Relaxed surfaces of BaAgSn3 (I4mm)

Miller indices refer to the conventional cell with roughly a = 5.0 Å, c = 11.3 Å. A slab's termination, or an adsorbate's site, needn't be the most stable one. Unless it was free, the lattice is the bulk crystal's, which may come from another functional.

A (001) slab (3 Ag, 3 Ba and 9 Sn atoms), relaxed in r2SCAN+rVV10 with the first 5 atoms held:
15
Lattice="5.0278 0 0 0 5.0278 0 0 0 31.1318" pbc="T T F"
Ba 2.514 2.514 13.534
Sn 0 0 14.691
Sn 2.514 0 16.348
Sn 0 2.514 16.348
Ag 2.514 2.514 17.597
Ba 0 0 8.221
Sn 2.514 2.514 8.93
Sn 2.514 0 10.704
Sn 0 2.514 10.704
Ag 0 0 11.954
Ba 0 0 19.169
Sn 2.514 2.514 20.348
Sn 2.514 0 22.082
Sn 0 2.514 22.082
Ag 0 0 23.068

A (112) slab (5 Ag, 5 Ba and 15 Sn atoms), relaxed in r2SCAN+rVV10 with the first 7 atoms held:
25
Lattice="6.6623 0 0 0 7.1104 0 0 0 29.2823" pbc="T T F"
Sn 3.841 3.555 12.362
Ag 6.299 0 13.913
Sn 4.294 1.778 14.75
Sn 4.294 5.333 14.75
Ba 0.966 3.555 14.752
Sn 1.944 0 15.369
Ag 4.402 3.555 16.92
Ag 3.177 0 8.469
Sn 1.282 2.023 8.577
Sn 1.282 5.088 8.577
Ba 4.597 3.555 8.882
Sn 5.81 0 9.129
Ag 1.495 3.555 10.98
Sn 6.199 1.717 11.678
Sn 6.199 5.393 11.678
Ba 2.857 0 11.796
Ba 5.74 0 17.656
Sn 2.37 1.797 17.778
Sn 2.37 5.314 17.778
Sn 0.017 3.555 18.464
Ag 2.697 0 19.931
Ba 3.878 3.555 20.681
Sn 0.653 1.772 20.867
Sn 0.653 5.339 20.867
Sn 5.097 0 21.26

A (100) slab (6 Ag, 6 Ba and 18 Sn atoms), relaxed in r2SCAN+rVV10:
30
Lattice="5.0278 0 0 0 11.2687 0 0 0 28.3696" pbc="T T F"
Sn 2.514 8.554 7.771
Sn 0 6.923 7.871
Sn 2.514 2.85 8.081
Ba 0 11.188 8.092
Ag 0 4.194 8.184
Sn 0 8.416 10.432
Ag 2.514 9.634 10.438
Sn 2.514 1.088 10.454
Sn 0 2.73 10.464
Ba 2.514 5.676 10.457
Sn 2.514 2.797 12.944
Ag 0 4.044 12.912
Ba 0 11.182 12.933
Sn 0 6.758 12.967
Sn 2.514 8.399 12.959
Sn 2.514 1.123 15.403
Sn 0 2.765 15.411
Ba 2.514 5.548 15.437
Sn 0 8.431 15.425
Ag 2.514 9.678 15.457
Ba 0 0.042 17.913
Sn 2.514 2.782 17.937
Ag 0 4 17.932
Sn 0 6.722 17.916
Sn 2.514 8.364 17.905
Ag 2.514 9.828 20.185
Ba 2.514 5.554 20.277
Sn 0 8.485 20.289
Sn 2.514 1.289 20.498
Sn 0 2.92 20.599

A (103) slab (5 Ag, 5 Ba and 15 Sn atoms), relaxed in r2SCAN+rVV10 with the first 8 atoms held:
25
Lattice="5.0278 0 0 -2.5139 9.414 0 0 0 29.3414" pbc="T T F"
Sn 2.514 5.053 12.414
Sn 0 3.039 13.918
Sn 0 0.033 14.096
Ba 0 6.741 14.674
Ag 2.514 3.787 14.92
Sn 2.514 1.025 15.423
Sn 2.514 8.425 16.928
Sn 2.514 5.419 17.105
Sn 0 7.877 7.836
Sn 2.514 1.39 8.014
Ba 2.514 5.194 8.719
Ag 0 2.206 9.088
Sn 2.514 8.883 9.301
Sn 0 7.094 10.832
Sn 0 4.081 11.052
Ba 2.514 1.299 11.719
Ag 2.514 7.801 11.919
Ba 0 2.694 17.674
Ag 0 9.283 17.969
Sn 0 6.471 18.396
Sn 2.514 4.322 20.018
Sn 2.514 1.388 20.267
Ba 2.514 8.163 20.442
Ag 0 4.959 20.725
Sn 0 2.346 21.723

A (215) slab (7 Ag, 7 Ba and 21 Sn atoms), relaxed in r2SCAN+rVV10 with the first 13 atoms held:
35
Lattice="9.7439 0 0 -3.258 9.1831 0 0 0 26.1466" pbc="T T F"
Ag 4.941 4.769 11.17
Ba 4.552 0.914 11.484
Sn 0.665 6.412 11.505
Sn 3.569 7.114 11.879
Sn 8.124 1.144 12.675
Ag 1.049 2.012 12.762
Sn 6.518 3.655 13.097
Ba -2.598 7.34 13.076
Sn -0.322 4.357 13.471
Sn 0.975 7.57 14.267
Ag 3.643 8.438 14.354
Sn 2.626 0.898 14.689
Ba 3.255 4.583 14.668
Sn 3.206 0.419 7.982
Sn 1.758 2.959 8.042
Ba 2.429 6.624 8.44
Ag 5.834 1.24 8.541
Sn 4.666 3.735 8.528
Sn 6.058 6.599 9.314
Ag -1.064 7.56 9.699
Sn 4.65 9.164 9.786
Ba 8.321 3.722 9.917
Sn 1.002 0.859 10.184
Sn 2.285 3.872 10.985
Sn 5.525 1.572 15.054
Sn 6.868 4.891 15.953
Ag -0.156 5.638 16.003
Ba -0.595 1.902 16.156
Sn 5.243 7.332 16.358
Sn -1.623 8.053 16.8
Ag 5.35 3.054 17.354
Sn 2.867 1.857 17.612
Ba 1.908 8.091 17.658
Sn 1.616 4.463 17.803
Sn 4.325 5.333 18.491

A (213) slab (12 Ag, 12 Ba and 36 Sn atoms), relaxed in r2SCAN+rVV10 with the first 24 atoms held:
60
Lattice="11.2426 0 0 -2.2485 13.1334 0 0 0 27.3756" pbc="T T F"
Ba 2.249 2.315 11.759
Ba 1.124 8.881 11.759
Ag 5.621 4.24 11.916
Ag 4.497 10.807 11.916
Sn 3.373 5.89 12.239
Sn 2.249 12.457 12.239
Sn 6.746 6.467 13.203
Sn 5.621 13.034 13.203
Sn 5.621 1.9 13.317
Sn 4.497 8.467 13.317
Ba 8.994 3.469 13.688
Ba 7.87 10.036 13.688
Ag 1.124 5.395 13.845
Ag 0 11.962 13.845
Sn 0 0.478 14.168
Sn -1.124 7.045 14.168
Sn 3.373 1.056 15.133
Sn 2.249 7.622 15.133
Sn 1.124 3.055 15.246
Sn 0 9.622 15.246
Ba 4.497 4.624 15.617
Ba 3.373 11.191 15.617
Ag 7.87 6.55 15.775
Ag 6.746 13.117 15.775
Ba 0.203 0.235 8.196
Sn 0.969 3.833 8.454
Sn -0.134 10.382 8.503
Ag 3.248 2.236 8.678
Ag 2.158 8.843 8.669
Sn 4.759 4.451 9.235
Sn 3.758 11.006 9.162
Sn 2.324 6.215 9.287
Sn 1.35 12.754 9.306
Ba 5.594 7.883 9.925
Ba 6.712 1.357 9.972
Ag 10.041 3.156 10.115
Sn 7.777 4.813 10.128
Sn 6.641 11.406 10.056
Ag 8.899 9.798 10.169
Sn 0.077 5.355 11.215
Sn 8.994 7.274 11.221
Sn -0.973 11.953 11.235
Sn 10.054 0.727 11.366
Sn 6.722 1.657 16.111
Sn 5.622 8.156 16.227
Sn 9.057 8.723 17.236
Sn 6.774 10.692 17.192
Sn 10.164 2.196 17.267
Sn 7.839 4.154 17.251
Ba -1.058 12.297 17.417
Ba 0.07 5.737 17.466
Ag 4.451 0.927 17.695
Ag 3.328 7.498 17.722
Sn 2.147 2.6 18.092
Sn 1.052 9.181 18.1
Sn 5.609 3.18 19.04
Sn 3.419 5.034 18.987
Sn 2.289 11.605 18.983
Sn 4.532 9.693 19.066
Ba 7.599 0.243 19.175

A (105) slab (6 Ag, 6 Ba and 18 Sn atoms), relaxed in r2SCAN+rVV10 with the first 13 atoms held:
30
Lattice="5.0278 0 0 -2.5139 13.7747 0 0 0 27.7339" pbc="T T F"
Ag 2.514 1.67 11.608
Ba 0 4.607 12.013
Sn 2.514 7.374 12.04
Sn 2.514 10.346 12.524
Sn 0 8.052 13.552
Ag 0 10.857 13.664
Ba 0 0.019 14.07
Sn 2.514 2.786 14.096
Sn 2.514 5.758 14.58
Sn 0 3.464 15.609
Ag 0 6.269 15.721
Ba 2.514 9.206 16.126
Sn 0 11.973 16.153
Sn 0 2.814 7.772
Ba 2.514 0.214 8.143
Sn 0 5.656 8.41
Sn 2.514 3.473 9.406
Ag 2.514 6.198 9.608
Sn 2.514 11.887 9.833
Ba 0 9.047 10.046
Sn 0 1.158 10.483
Sn 0 12.594 11.459
Sn 2.514 1.134 16.706
Ag 0 1.596 17.614
Sn 2.514 12.617 17.811
Ba 2.514 4.747 17.977
Sn 0 7.403 18.237
Sn 0 10.3 18.771
Ag 2.514 10.527 19.657
Sn 2.514 7.795 19.962

A (213) slab (6 Ag, 6 Ba and 18 Sn atoms), relaxed in r2SCAN+rVV10 with the first 12 atoms held:
30
Lattice="6.6623 0 0 1.8972 11.0814 0 0 0 27.2181" pbc="T T F"
Ba 4.76 9.451 11.601
Ag 1.534 2.019 11.759
Sn 6.191 0.081 12.081
Sn 6.191 3.503 13.046
Sn 3.841 1.624 13.159
Ba 2.863 5.213 13.53
Ag 1.534 8.862 13.688
Sn 6.191 6.924 14.011
Sn 6.191 10.346 14.975
Sn 3.841 8.467 15.089
Ba 0.966 0.975 15.46
Ag 6.299 4.625 15.617
Sn 3.048 8.489 8.403
Ag 4.956 10.532 8.519
Sn 1.14 1.291 9.049
Sn 7.573 10.249 9.108
Ba 4.567 2.643 9.78
Sn 1.319 4.247 9.977
Ag 3.299 6.207 10.063
Sn 1.356 7.907 11.036
Sn 5.793 5.866 11.104
Sn 4.245 2.705 15.943
Sn 2.005 4.266 17.094
Sn 4.319 6.181 17.109
Ba 7.662 7.913 17.245
Ag 4.547 0.361 17.537
Sn 4.421 9.447 17.949
Sn 2.52 1.859 18.935
Sn 2.209 11.054 18.879
Ba 5.756 3.318 19.01

A (217) slab (8 Ag, 8 Ba and 24 Sn atoms), relaxed in r2SCAN+rVV10 with the first 15 atoms held:
40
Lattice="9.7439 0 0 -1.2972 11.1675 0 0 0 25.941" pbc="T T F"
Ag 2.346 0.273 11.204
Sn 9.422 1.094 11.496
Ba 3.255 8.301 11.827
Sn 5.221 5.134 12.112
Sn 8.124 4.339 12.151
Ag -0.248 6.762 12.513
Sn 6.827 7.584 12.805
Ba 1.958 3.623 13.136
Sn 3.923 0.456 13.421
Sn 5.53 10.829 13.46
Ag 8.199 2.084 13.822
Sn 5.53 2.906 14.114
Ba -0.637 10.112 14.445
Sn 1.329 6.945 14.73
Sn 4.233 6.151 14.769
Sn 0.49 7.934 7.887
Ba -1.246 11.141 8.107
Sn 3.258 7.087 8.228
Sn 2.103 10.364 8.73
Ag 4.638 9.393 8.971
Ba 7.042 6.489 9.299
Sn 2.148 2.522 9.427
Sn 8.979 3.288 9.351
Ag 3.499 4.911 10.011
Sn 0.866 5.765 10.09
Ba 5.7 1.753 10.52
Sn -0.217 8.959 10.759
Sn 6.585 9.792 10.785
Ag 5.738 8.551 15.186
Sn 3.011 9.285 15.444
Ba 7.836 5.509 15.67
Sn 0.031 2.328 16.116
Sn 2.849 1.433 16.184
Ag 4.047 3.871 16.258
Ba 6.589 0.559 16.889
Sn 1.536 4.821 17.001
Sn 7.492 8.846 17.297
Ag 1.43 10.229 17.508
Sn 0.423 7.697 17.587
Sn 0.304 0.141 18.262

A (107) slab (7 Ag, 7 Ba and 21 Sn atoms), relaxed in r2SCAN+rVV10 with the first 13 atoms held:
35
Lattice="5.0278 0 0 -2.5139 18.4775 0 0 0 27.3353" pbc="T T F"
Ag 0 1.237 11.77
Sn 0 14.545 12.112
Ba 2.514 4.111 12.499
Sn 0 6.857 12.834
Sn 2.514 12.151 12.879
Ag 2.514 14.926 13.303
Sn 0 9.757 13.646
Ba 0 17.8 14.033
Sn 0 2.069 14.367
Sn 2.514 7.363 14.412
Ag 2.514 10.138 14.836
Sn 0 4.968 15.179
Ba 0 13.011 15.566
Sn 2.517 2.89 8.053
Ba 0.002 0.24 8.169
Sn 2.505 5.621 9.047
Sn 0 16.478 9.643
Ba 2.514 13.811 9.749
Sn 0.003 3.294 9.783
Ag -0.01 5.985 10.276
Sn 2.514 0.942 10.568
Ba 2.514 8.771 11.05
Sn -0.001 11.562 11.176
Sn 2.515 16.964 11.346
Sn 2.514 15.741 15.932
Sn 2.513 2.58 16.056
Ag 2.514 5.309 16.176
Sn -0.012 0.182 16.759
Ba 0.002 8.367 16.907
Sn 2.518 10.991 17.464
Sn 0 16.138 17.646
Ag 2.502 0.396 17.716
Sn 2.505 13.793 18.334
Sn 0.005 11.113 19.254
Ag -0.008 13.859 19.264

A (101) slab (6 Ag, 6 Ba and 18 Sn atoms), relaxed in r2SCAN+rVV10 with the first 12 atoms held:
30
Lattice="6.6623 0 0 -2.8679 9.3123 0 0 0 29.5746" pbc="T T F"
Ba 4.76 0.775 12.492
Ba -0.005 5.431 12.492
Sn 1.426 2.134 13.638
Sn 3.323 6.79 13.638
Ag 3.431 4.031 14.147
Ag -1.334 8.687 14.147
Sn -0.924 3.091 15.258
Sn 0.973 7.747 15.258
Sn 6.191 0.192 15.934
Sn 1.426 4.848 15.934
Ba 2.863 1.548 17.083
Ba -1.902 6.204 17.083
Ba 6.583 0.07 8.265
Sn 3.292 1.412 8.951
Sn -1.487 6.065 9.179
Ag 5.287 3.233 9.685
Ag 0.459 8.055 9.7
Sn 1.063 2.427 10.565
Sn 2.736 6.901 10.566
Sn 3.322 4.14 11.346
Sn -1.575 8.7 11.396
Sn 1.449 7.557 18.199
Sn -0.354 2.866 18.298
Ag 6.412 0.082 18.721
Ag 1.675 4.768 18.734
Sn 3.991 3.765 19.869
Sn -0.764 8.498 19.882
Sn 4.445 0.919 20.624
Sn -0.347 5.554 20.615
Ba 2.918 6.941 21.276

A (312) slab (7 Ag, 7 Ba and 21 Sn atoms), relaxed in r2SCAN+rVV10 with the first 15 atoms held:
35
Lattice="6.6623 0 0 -0.9265 13.9715 0 0 0 25.7219" pbc="T T F"
Ag -0.363 7.04 10.96
Ba 4.76 0.776 11.387
Sn 6.191 4.267 11.386
Sn 2.397 11.253 11.386
Sn 1.944 8.293 11.701
Ag 1.534 2.643 12.491
Sn 4.294 6.856 12.916
Ba 5.731 10.35 12.917
Sn 0.499 13.841 12.916
Sn 3.841 3.896 13.231
Ag 2.505 12.217 14.021
Sn 6.191 2.458 14.446
Ba 0.966 5.953 14.447
Sn 2.397 9.444 14.446
Sn 4.812 13.47 14.761
Sn 6.046 6.212 8.301
Ag 3.733 1.564 8.455
Ba 0.911 9.505 8.547
Sn 2.444 12.777 8.478
Sn 5.761 3.354 8.603
Sn 4.215 8.395 9.606
Ag 4.473 11.146 9.586
Sn 1.324 1.685 9.799
Ba 2.705 5.094 9.855
Sn -0.013 12.714 10.045
Ag 4.521 7.889 15.509
Ba 2.99 1.646 16.003
Sn 4.526 5.103 16.057
Sn 0.519 12.241 16.144
Sn 0.17 9.155 16.381
Ag 0.036 3.412 16.944
Ba 3.829 11.096 17.239
Sn 6.354 0.608 17.381
Sn 2.531 7.788 17.536
Sn 2.154 4.967 17.703

A (114) slab (6 Ag, 6 Ba and 18 Sn atoms), relaxed in r2SCAN+rVV10 with the first 10 atoms held:
30
Lattice="7.1104 0 0 3.5552 9.0722 0 0 0 27.9409" pbc="T T F"
Ba 3.555 3.496 12.316
Sn 7.11 4.214 13.222
Ag 7.11 8.806 13.292
Sn 5.333 6.636 13.417
Sn 8.888 6.636 13.417
Ba 7.11 0.709 14.524
Sn 3.555 1.427 15.43
Ag 3.555 6.019 15.5
Sn 1.778 3.85 15.625
Sn 5.333 3.85 15.625
Ba 7.11 0.005 8.146
Sn 3.555 0.607 8.607
Sn 1.719 3.015 8.815
Sn 5.391 3.015 8.815
Ag 3.555 5.004 9.299
Ba 7.11 6.192 10.184
Sn 3.555 7.076 11.021
Ag 7.11 2.534 11.052
Sn 1.859 0.441 11.168
Sn 5.251 0.441 11.168
Ba 7.11 7.093 16.632
Sn 3.555 7.719 17.668
Ag 7.11 3.396 17.776
Sn 1.699 1.135 17.871
Sn 5.411 1.135 17.871
Ba 3.555 4.286 18.873
Ag 3.555 0.254 19.701
Sn 7.11 5.298 19.738
Sn 5.194 7.431 20.267
Sn 9.027 7.431 20.267

A (217) slab (8 Ag, 8 Ba and 24 Sn atoms), relaxed in r2SCAN+rVV10 with the first 15 atoms held:
40
Lattice="9.7439 0 0 -1.2972 11.1675 0 0 0 25.9859" pbc="T T F"
Sn 1.639 4.718 11.211
Ba 6.513 0.757 11.541
Sn 7.181 8.757 11.827
Sn 0.341 7.962 11.865
Ag 1.713 10.385 12.227
Sn 0.341 0.04 12.52
Ba 3.918 7.246 12.85
Sn 5.884 4.079 13.136
Sn 8.788 3.284 13.174
Ag 0.416 5.707 13.536
Sn 7.491 6.529 13.829
Ba 2.621 2.568 14.159
Sn 3.29 10.569 14.445
Sn 6.194 9.774 14.483
Ag 8.862 1.029 14.845
Sn 3.61 0.341 7.548
Sn 5.087 10.692 8.013
Sn 5.138 2.743 8.403
Ag 7.746 1.851 8.784
Sn 1.181 6.849 9.025
Ba -0.78 10.108 8.993
Sn 4.02 6.097 9.175
Ag 5.404 8.49 9.783
Sn 2.78 9.358 9.814
Ba 7.657 5.349 10.211
Sn 3.011 1.403 10.401
Sn 0.151 2.295 10.406
Ag 4.292 3.861 10.931
Sn 6.186 1.864 15.091
Ba 0.045 9.117 15.321
Sn 4.767 5.071 15.932
Sn 1.94 5.907 15.87
Ag 6.018 7.503 16.002
Ba 8.495 4.294 16.556
Sn 3.407 8.352 16.672
Sn 0.723 1.263 17.118
Ag 4.622 2.664 17.241
Sn 3.435 0.185 17.258
Ba 5.72 10.921 17.715
Sn 2.167 3.699 18.009

A (118) slab (8 Ag, 8 Ba and 24 Sn atoms), relaxed in r2SCAN+rVV10 with the first 15 atoms held:
40
Lattice="7.1104 0 0 3.5552 15.2964 0 0 0 26.3598" pbc="T T F"
Sn 5.333 13.448 11.405
Sn 8.888 13.448 11.405
Sn 7.11 7.88 11.829
Ag 7.11 0.265 11.912
Ba 7.11 4.149 12.063
Sn 5.333 10.143 12.714
Sn 8.888 10.143 12.714
Sn 3.555 4.575 13.138
Ag 7.11 12.256 13.222
Ba 3.555 0.843 13.373
Sn 1.778 6.838 14.024
Sn 5.333 6.838 14.024
Sn 7.11 1.269 14.448
Ag 3.555 8.951 14.531
Ba 3.555 12.835 14.682
Sn 7.11 2.5 7.616
Ba 3.555 14.264 8.398
Sn 1.951 4.561 8.581
Sn 5.159 4.561 8.581
Sn 7.11 14.547 9.096
Ag 7.11 6.316 9.569
Ba 7.11 10.866 9.699
Sn 1.759 1.546 10.033
Sn 5.351 1.546 10.033
Sn 3.555 11.113 10.408
Ag 3.555 3.526 10.68
Ba 3.555 7.262 10.751
Sn 1.738 3.526 15.413
Sn 5.373 3.526 15.413
Ag 7.11 5.636 15.722
Ba 7.11 9.593 15.849
Sn 7.11 13.223 15.774
Sn 1.752 0.124 16.778
Sn 5.358 0.124 16.778
Ag 3.555 2.174 16.947
Ba 3.555 6.307 17.008
Sn 3.555 9.978 17.13
Sn 5.509 11.988 18.138
Sn 8.712 11.988 18.138
Ag 3.555 13.912 18.272

A (114) slab (12 Ag, 12 Ba and 36 Sn atoms), relaxed in r2SCAN+rVV10 with the first 22 atoms held:
60
Lattice="9.7439 0 0 4.5552 13.2405 0 0 0 29.048" pbc="T T F"
Ba 1.958 4.586 12.316
Ba 9.107 11.206 12.316
Sn 3.923 1.538 13.222
Sn 11.073 8.158 13.222
Ag 8.199 3.213 13.292
Ag 5.604 9.833 13.292
Sn 6.827 0.766 13.417
Sn 5.53 4.076 13.417
Sn 4.233 7.387 13.417
Sn 12.68 10.697 13.417
Ba 0.66 0.259 14.524
Ba 7.81 6.879 14.524
Sn 9.776 3.831 15.43
Sn 7.181 10.451 15.43
Ag 4.307 5.506 15.5
Ag 11.457 12.127 15.5
Sn 2.936 3.06 15.625
Sn 11.383 6.37 15.625
Sn 10.085 9.68 15.625
Sn 8.788 12.99 15.625
Ba 6.513 2.552 16.732
Ba 3.918 9.173 16.732
Ba 14.237 13.202 8.096
Sn 8.92 3.528 8.545
Sn 6.391 10.117 8.541
Sn 2.084 2.616 8.889
Sn 10.338 6.129 8.858
Sn 9.191 9.164 8.863
Sn 7.911 12.754 8.879
Ag 10.43 11.654 9.305
Ag 3.178 5.129 9.358
Ba 3.116 8.838 10.141
Ba 5.707 2.272 10.161
Sn 5.295 5.913 10.896
Sn 12.412 12.492 10.987
Ag 2.31 0.887 11.148
Sn 9.45 1.89 11.15
Sn 8.171 5.036 11.099
Sn 6.821 8.487 11.104
Ag 9.432 7.521 11.18
Sn 5.61 11.64 11.157
Ag 10.246 7.828 17.749
Sn 13.021 12.727 17.686
Ag 3.122 1.228 17.783
Sn 8.787 5.38 17.769
Sn 5.83 6.125 17.779
Sn 7.507 8.67 17.781
Sn 10.131 1.984 17.888
Sn 6.205 12.034 17.905
Ba 2.654 4.812 18.831
Ba 9.817 11.513 18.812
Ag 8.632 3.421 19.71
Ag 5.993 9.949 19.715
Sn 4.855 1.823 19.843
Sn 11.775 8.507 19.947
Sn 7.597 0.919 20.284
Sn 6.097 4.342 20.314
Sn 4.735 7.554 20.329
Sn 13.255 11.041 20.282
Ba 8.285 7.101 20.772

A (116) slab (7 Ag, 7 Ba and 21 Sn atoms), relaxed in r2SCAN+rVV10 with the first 15 atoms held:
35
Lattice="7.1104 0 0 0 12.0624 0 0 0 26.6735" pbc="T T F"
Sn 0 8.945 11.221
Ba 0 5.261 11.86
Sn 1.778 11.29 11.856
Sn 5.333 11.29 11.856
Ag 0 1.384 12.131
Sn 3.555 5.801 12.882
Ba 3.555 2.117 13.52
Sn 1.778 8.147 13.517
Sn 5.333 8.147 13.517
Ag 3.555 10.302 13.792
Sn 0 2.658 14.543
Sn 1.778 5.003 15.177
Sn 5.333 5.003 15.177
Ba 0 11.036 15.181
Ag 0 7.159 15.452
Sn 0 3.1 7.623
Sn 1.942 5.254 8.397
Sn 5.168 5.254 8.397
Ba 0 11.695 8.737
Ag 0 7.148 9.143
Sn 3.555 12.038 9.461
Sn 1.755 2.408 10.113
Sn 5.356 2.408 10.113
Ba 3.555 8.203 10.202
Ag 3.555 4.439 10.587
Sn 3.555 11.485 16.278
Ba 3.555 7.93 16.716
Sn 1.81 1.768 16.957
Sn 5.3 1.768 16.957
Ag 3.555 3.915 16.969
Sn 0 8.441 17.924
Ba 0 4.727 18.168
Ag 0 0.468 18.588
Sn 1.899 10.545 18.733
Sn 5.211 10.545 18.733

A (102) slab (12 Ag, 12 Ba and 36 Sn atoms), relaxed in r2SCAN+rVV10 with the first 26 atoms held:
60
Lattice="10.0557 0 0 0 15.103 0 0 0 27.0568" pbc="T T F"
Ba 2.514 2.526 11.654
Ba 7.542 2.526 11.654
Sn 2.514 6.299 11.651
Sn 7.542 6.299 11.651
Sn 2.514 13.85 11.651
Sn 7.542 13.85 11.651
Sn 2.514 10.94 12.424
Sn 7.542 10.94 12.424
Ag 0 14.783 12.484
Ag 5.028 14.783 12.484
Sn 0 4.625 13.527
Sn 5.028 4.625 13.527
Ba 0 8.404 13.53
Ba 5.028 8.404 13.53
Sn 0 12.177 13.527
Sn 5.028 12.177 13.527
Sn 0 1.715 14.3
Sn 5.028 1.715 14.3
Ag 2.514 5.558 14.359
Ag 7.542 5.558 14.359
Sn 2.514 2.951 15.403
Sn 7.542 2.951 15.403
Sn 2.514 10.503 15.403
Sn 7.542 10.503 15.403
Ba 2.514 14.281 15.405
Ba 7.542 14.281 15.405
Sn 2.514 1.768 8.022
Sn 7.542 1.655 8.14
Ba 2.514 5.531 8.208
Sn 7.542 13.876 8.524
Sn 2.514 14.008 8.536
Ag 0.056 2.77 9.052
Ag 4.971 2.77 9.052
Sn 5.081 0.133 9.704
Sn 10.002 0.133 9.704
Sn 0.02 7.908 9.726
Sn 5.008 7.908 9.726
Ba 0.008 11.576 9.871
Ba 5.02 11.576 9.871
Sn 5.142 5.085 10.466
Sn 9.941 5.085 10.466
Ag 7.542 8.862 10.632
Ag 2.514 8.854 10.658
Sn 2.514 7.646 16.245
Sn 7.542 7.642 16.249
Ag 5.032 11.497 16.244
Ag 10.052 11.497 16.244
Ba 0 5.103 17.03
Ba 5.028 5.103 17.03
Sn 0.004 1.318 17.386
Sn 5.024 1.318 17.386
Sn 5.043 8.873 17.423
Sn 10.041 8.873 17.423
Ag 2.514 2.046 18.024
Ag 7.542 2.034 18.023
Sn 5.07 13.576 18.075
Sn 10.014 13.576 18.075
Ba 2.514 11.093 18.817
Sn 2.514 14.734 19.415
Sn 7.542 14.7 19.397

A (110) slab (8 Ag, 8 Ba and 24 Sn atoms), relaxed in r2SCAN+rVV10 with the first 16 atoms held:
40
Lattice="6.6623 0 0 -0.9265 12.0268 0 0 0 30.0209" pbc="T T F"
Ba 0.005 0.003 13.233
Sn 3.792 2.393 13.233
Ag 6.099 3.848 13.233
Ba 2.873 6.016 13.233
Sn -0.002 8.406 13.233
Ag 2.304 9.862 13.233
Sn 3.339 0.005 15.01
Sn 1.442 3.012 15.01
Sn -0.455 6.018 15.01
Sn 4.31 9.025 15.01
Ag 1.334 0.841 16.788
Ba 4.77 3.01 16.788
Sn 1.895 5.399 16.788
Ag 4.201 6.855 16.788
Ba 0.975 9.023 16.788
Sn 4.763 11.413 16.788
Sn 4.432 8.667 8.007
Sn 5.969 6.119 8.066
Sn 4.728 11.276 9.37
Sn 1.724 5.367 9.574
Ba 1.143 9.062 9.712
Ba 4.771 3.052 9.81
Ag 3.985 6.738 10.017
Ag 1.151 0.661 10.109
Sn 2.571 11.979 11.341
Sn 1.424 3.065 11.386
Sn 4.341 9.115 11.396
Sn -0.455 5.997 11.45
Sn 3.319 0.134 18.583
Sn 1.663 2.939 18.583
Sn 6.193 6.011 18.581
Sn 4.25 8.979 18.63
Ag 6.283 3.763 20.136
Ag 1.971 9.853 20.066
Ba 2.867 5.994 20.197
Ba 5.521 11.891 20.257
Sn -0.212 8.238 20.409
Sn 3.997 2.506 20.519
Sn 3.028 0.115 21.818
Sn 1.489 2.682 21.895

A (323) slab (8 Ag, 8 Ba and 24 Sn atoms), relaxed in r2SCAN+rVV10 with the first 15 atoms held:
40
Lattice="9.7439 0 0 4.525 11.1815 0 0 0 26.1516" pbc="T T F"
Sn 10.055 6.385 11.387
Sn 4.557 4.358 11.464
Ba 6.483 7.553 11.715
Ag 8.168 11.054 11.822
Sn 12.65 8.727 12.041
Sn 5.5 11.068 12.694
Sn 9.746 9.041 12.771
Ba 7.146 1.054 13.022
Ag 8.832 4.555 13.129
Sn 3.569 2.228 13.348
Sn 6.164 4.569 14.001
Sn 10.409 2.542 14.078
Ba 2.591 5.737 14.33
Ag 4.277 9.237 14.436
Sn 8.758 6.91 14.655
Sn 11.466 6.067 8.299
Ag 6.75 8.254 8.501
Sn 3.96 8.12 8.747
Sn 8.571 6.253 8.821
Ba 10.273 9.535 9.227
Sn 6.87 10.889 9.313
Ag 7.317 1.585 9.757
Sn 4.567 1.779 9.897
Sn 13.722 10.833 10.006
Ba 10.925 3.004 10.399
Sn 7.456 4.185 10.642
Ag 3.007 6.377 10.752
Sn 5.837 7.202 15.278
Sn 11.308 9.164 15.338
Ba 7.806 10.429 15.625
Ag 5.081 2.607 15.78
Sn 9.542 0.405 16.045
Sn 6.713 0.539 16.715
Sn 2.344 2.612 16.653
Ba 8.513 3.837 16.818
Ag 10.213 7.021 16.979
Sn 5.119 5.027 17.31
Sn 7.369 7.225 17.76
Ba 3.845 8.461 17.91
Sn 2.269 5.198 17.995

A (111) slab (7 Ag, 7 Ba and 21 Sn atoms), relaxed in r2SCAN+rVV10 with the first 12 atoms held:
35
Lattice="7.1104 0 0 -3.5552 11.8162 0 0 0 27.2907" pbc="T T F"
Ba 0 4.298 11.763
Sn 3.555 5.401 12.111
Sn 1.778 1.073 12.61
Sn 5.333 1.073 12.61
Ag 0 8.173 12.986
Ba 3.555 9.672 13.458
Sn 0 10.774 13.806
Sn -1.778 6.446 14.305
Sn 1.778 6.446 14.305
Ag 0 1.73 14.681
Ba 3.555 3.229 15.154
Sn 0 4.331 15.502
Ag 0 3.941 8.492
Ba 3.556 5.308 8.604
Sn 0 6.683 8.595
Sn 2.023 2.076 9.023
Sn 5.088 2.076 9.025
Ag 3.554 9.371 10.111
Sn 0 0.241 10.192
Ba 0 10.706 10.167
Sn -1.686 7.495 10.82
Sn 1.686 7.493 10.821
Ag 3.556 2.779 11.319
Sn 1.747 0.005 16.018
Sn 5.364 0.004 16.018
Ag 3.556 7.03 16.325
Ba 0.002 8.587 16.871
Sn 3.557 9.566 17.172
Sn 1.761 5.514 17.8
Sn 5.35 5.514 17.799
Ag 3.556 0.923 17.981
Ba 0 2.446 18.488
Sn 3.556 3.535 18.858
Sn -2.028 11.038 19.134
Sn 2.03 11.037 19.133
